Relaxed structures: P63/mmc SrIn2P2(0001) on I4/mmm SnF4(001)

6 cells of SrIn2P2(0001) on 5 of SnF4(001), with [11-20] along [100]; the film is strained by −1.0% and −4.8% in the plane and +2.0% along its normal. The learned potential PET-MAD placed the film on the substrate, for up to three pairs of terminations. DFT then relaxed up to 6 Å on each side of the interface, with the rest of the substrate held and the rest of the film rigid, and the same atoms of each slab alone.

The interface (100 F, 36 In, 36 P, 25 Sn and 18 Sr atoms), relaxed in r2SCAN+rVV10:
215
Lattice="4.0647 0 0 0 20.3235 0 0 0 60.48" pbc="T T F"
F 4.053 0 7.358
F 4.053 4.065 7.358
F 4.053 8.13 7.358
F 4.053 12.194 7.358
F 4.053 16.259 7.358
F 4.063 2.03 9.22
F 2.028 4.061 9.221
Sn 4.061 4.061 9.235
F 4.063 6.095 9.22
F 2.028 8.126 9.221
Sn 4.061 8.126 9.235
F 4.063 10.159 9.22
F 2.028 12.191 9.221
Sn 4.061 12.19 9.235
F 4.063 14.224 9.22
F 2.028 16.255 9.221
Sn 4.061 16.255 9.235
F 4.063 18.288 9.22
F 2.028 20.32 9.221
Sn 4.061 20.32 9.235
F 4.061 0.003 11.126
F 4.061 4.067 11.126
F 4.061 8.132 11.126
F 4.061 12.197 11.126
F 4.061 16.261 11.126
F 2.03 2.034 11.258
F 2.03 6.099 11.258
F 2.03 10.163 11.258
F 2.03 14.228 11.258
F 2.03 18.293 11.258
F 2.032 0 13.15
F 0 2.032 13.15
Sn 2.032 2.032 13.15
F 2.032 4.065 13.15
F 0 6.097 13.15
Sn 2.032 6.097 13.15
F 2.032 8.129 13.15
F 0 10.162 13.15
Sn 2.032 10.162 13.15
F 2.032 12.194 13.15
F 0 14.226 13.15
Sn 2.032 14.226 13.15
F 2.032 16.259 13.15
F 0 18.291 13.15
Sn 2.032 18.291 13.15
F 2.032 2.032 15.05
F 2.032 6.097 15.05
F 2.032 10.162 15.05
F 2.032 14.226 15.05
F 2.032 18.291 15.05
F 0 0 15.053
F 0 4.065 15.053
F 0 8.129 15.053
F 0 12.194 15.053
F 0 16.259 15.053
Sn 0 0 16.953
F 2.032 0 16.953
F 0 2.032 16.953
Sn 0 4.065 16.953
F 2.032 4.065 16.953
F 0 6.097 16.953
Sn 0 8.129 16.953
F 2.032 8.129 16.953
F 0 10.162 16.953
Sn 0 12.194 16.953
F 2.032 12.194 16.953
F 0 14.226 16.953
Sn 0 16.259 16.953
F 2.032 16.259 16.953
F 0 18.291 16.953
F 0 0 18.853
F 2.032 2.032 18.856
F 0 4.065 18.853
F 2.032 6.097 18.856
F 0 8.129 18.853
F 2.032 10.162 18.856
F 0 12.194 18.853
F 2.032 14.226 18.856
F 0 16.259 18.853
F 2.032 18.291 18.856
F 2.032 0 20.756
F 0 2.032 20.756
Sn 2.032 2.032 20.756
F 2.032 4.065 20.756
F 0 6.097 20.756
Sn 2.032 6.097 20.756
F 2.032 8.129 20.756
F 0 10.162 20.756
Sn 2.032 10.162 20.756
F 2.032 12.194 20.756
F 0 14.226 20.756
Sn 2.032 14.226 20.756
F 2.032 16.259 20.756
F 0 18.291 20.756
Sn 2.032 18.291 20.756
F 0.092 0.003 22.508
F 4.042 16.236 22.55
F 4.044 4.062 22.625
F 2.012 10.16 22.647
F 2.05 2.007 22.663
F 2.017 6.078 22.661
F 4.015 8.022 22.706
F 4 12.306 22.663
F 2.015 14.249 22.663
F 2.044 18.312 22.665
F 4.018 10.17 24.333
Sn 0.396 20.307 24.4
Sn 3.991 16.236 24.478
Sn 4.009 4.069 24.555
Sn 3.971 8.166 24.606
Sn 3.945 12.173 24.558
F 0.126 18.296 24.638
F 2.418 0.013 24.724
F 0.178 1.992 24.691
F 1.915 12.162 24.671
F 1.975 4.126 24.823
F 1.94 8.188 24.786
F 1.958 16.198 24.754
F 3.969 14.164 24.885
F 3.976 6.171 24.959
F 3.925 8.805 26.515
F 3.884 11.743 26.46
F 0.576 20.2 26.521
F 3.926 16.5 26.583
F 3.903 3.678 26.652
In 1.712 13.442 27.948
In 1.695 6.596 28.013
In 1.526 20.071 28.424
In 3.751 9.793 28.561
In 3.7 3.276 28.7
In 3.713 16.458 28.66
P 1.715 11.084 29.338
P 1.679 17.797 29.435
P 3.566 0.852 29.452
P 3.723 7.532 29.633
P 1.67 4.323 29.682
P 3.733 14.273 29.716
Sr 1.684 8.703 31.499
Sr 3.718 12.054 31.511
Sr 1.643 1.98 31.65
Sr 3.702 5.416 31.608
Sr 1.684 15.407 31.596
Sr 3.7 18.85 31.633
P 3.701 3.039 33.558
P 1.668 6.427 33.558
P 3.701 9.814 33.558
P 1.668 13.201 33.558
P 3.701 16.588 33.558
P 1.668 19.976 33.558
In 3.7 0.754 34.733
In 1.668 4.142 34.733
In 3.7 7.529 34.733
In 1.668 10.916 34.733
In 3.7 14.303 34.733
In 1.668 17.691 34.733
In 3.701 0.748 37.51
In 1.669 4.136 37.51
In 3.701 7.523 37.51
In 1.669 10.91 37.51
In 3.701 14.297 37.51
In 1.669 17.684 37.51
P 3.701 3.032 38.686
P 1.669 6.42 38.686
P 3.701 9.807 38.686
P 1.669 13.194 38.686
P 3.701 16.581 38.686
P 1.669 19.969 38.686
Sr 1.669 1.918 40.678
Sr 3.702 5.306 40.678
Sr 1.669 8.693 40.678
Sr 3.702 12.08 40.678
Sr 1.669 15.467 40.678
Sr 3.702 18.855 40.678
P 3.702 0.799 42.672
P 1.669 4.186 42.672
P 3.702 7.573 42.672
P 1.669 10.96 42.672
P 3.702 14.348 42.672
P 1.669 17.735 42.672
In 3.702 3.083 43.849
In 1.67 6.471 43.849
In 3.702 9.858 43.849
In 1.67 13.245 43.849
In 3.702 16.632 43.849
In 1.67 20.02 43.849
In 3.702 3.091 46.628
In 1.669 6.478 46.628
In 3.702 9.865 46.628
In 1.669 13.252 46.628
In 3.702 16.64 46.628
In 1.669 20.027 46.628
P 3.701 0.807 47.804
P 1.669 4.194 47.804
P 3.701 7.581 47.804
P 1.669 10.969 47.804
P 3.701 14.356 47.804
P 1.669 17.743 47.804
Sr 1.668 1.907 49.842
Sr 3.701 5.295 49.842
Sr 1.668 8.682 49.842
Sr 3.701 12.069 49.842
Sr 1.668 15.456 49.842
Sr 3.701 18.843 49.842
P 3.7 3.003 51.798
P 1.668 6.39 51.798
P 3.7 9.778 51.798
P 1.668 13.165 51.798
P 3.7 16.552 51.798
P 1.668 19.939 51.798
In 3.699 0.709 53.05
In 1.667 4.096 53.05
In 3.699 7.484 53.05
In 1.667 10.871 53.05
In 3.699 14.258 53.05
In 1.667 17.645 53.05

The strained slab of P63/mmc SrIn2P2(0001) alone (36 In, 36 P and 18 Sr atoms), relaxed in r2SCAN+rVV10:
90
Lattice="4.0647 0 0 0 20.3235 0 0 0 38.4" pbc="T T F"
In 1.651 6.682 6.589
In 1.651 13.457 6.589
In 1.651 20.231 6.589
In 3.682 3.015 7.67
In 3.682 9.789 7.67
In 3.682 16.564 7.67
P 1.65 4.367 8.159
P 1.65 11.142 8.158
P 1.65 17.917 8.158
P 3.683 0.703 8.375
P 3.683 7.478 8.375
P 3.683 14.252 8.375
Sr 1.651 1.87 10.339
Sr 3.683 5.333 10.343
Sr 1.651 8.645 10.338
Sr 3.683 12.108 10.343
Sr 1.651 15.419 10.338
Sr 3.683 18.882 10.343
P 3.683 3.017 12.32
P 1.651 6.404 12.32
P 3.683 9.791 12.32
P 1.651 13.178 12.32
P 3.683 16.566 12.32
P 1.651 19.953 12.32
In 3.683 0.732 13.495
In 1.65 4.119 13.495
In 3.683 7.506 13.495
In 1.65 10.893 13.495
In 3.683 14.281 13.495
In 1.65 17.668 13.495
In 3.684 0.725 16.272
In 1.651 4.113 16.272
In 3.684 7.5 16.272
In 1.651 10.887 16.272
In 3.684 14.274 16.272
In 1.651 17.662 16.272
P 3.684 3.01 17.448
P 1.651 6.397 17.448
P 3.684 9.784 17.448
P 1.651 13.171 17.448
P 3.684 16.558 17.448
P 1.651 19.946 17.448
Sr 1.652 1.895 19.44
Sr 3.684 5.283 19.44
Sr 1.652 8.67 19.44
Sr 3.684 12.057 19.44
Sr 1.652 15.444 19.44
Sr 3.684 18.832 19.44
P 3.684 0.776 21.435
P 1.651 4.163 21.435
P 3.684 7.55 21.435
P 1.651 10.937 21.435
P 3.684 14.325 21.435
P 1.651 17.712 21.435
In 3.684 3.061 22.611
In 1.652 6.448 22.611
In 3.684 9.835 22.611
In 1.652 13.222 22.611
In 3.684 16.61 22.611
In 1.652 19.997 22.611
In 3.684 3.068 25.39
In 1.652 6.455 25.39
In 3.684 9.842 25.39
In 1.652 13.23 25.39
In 3.684 16.617 25.39
In 1.652 20.004 25.39
P 3.683 0.784 26.567
P 1.651 4.171 26.567
P 3.683 7.558 26.567
P 1.651 10.946 26.567
P 3.683 14.333 26.567
P 1.651 17.72 26.567
Sr 1.651 1.884 28.604
Sr 3.683 5.272 28.604
Sr 1.651 8.659 28.604
Sr 3.683 12.046 28.604
Sr 1.651 15.433 28.604
Sr 3.683 18.821 28.604
P 3.683 2.98 30.56
P 1.65 6.367 30.56
P 3.683 9.755 30.56
P 1.65 13.142 30.56
P 3.683 16.529 30.56
P 1.65 19.916 30.56
In 3.682 0.686 31.813
In 1.649 4.073 31.813
In 3.682 7.461 31.813
In 1.649 10.848 31.813
In 3.682 14.235 31.813
In 1.649 17.622 31.813
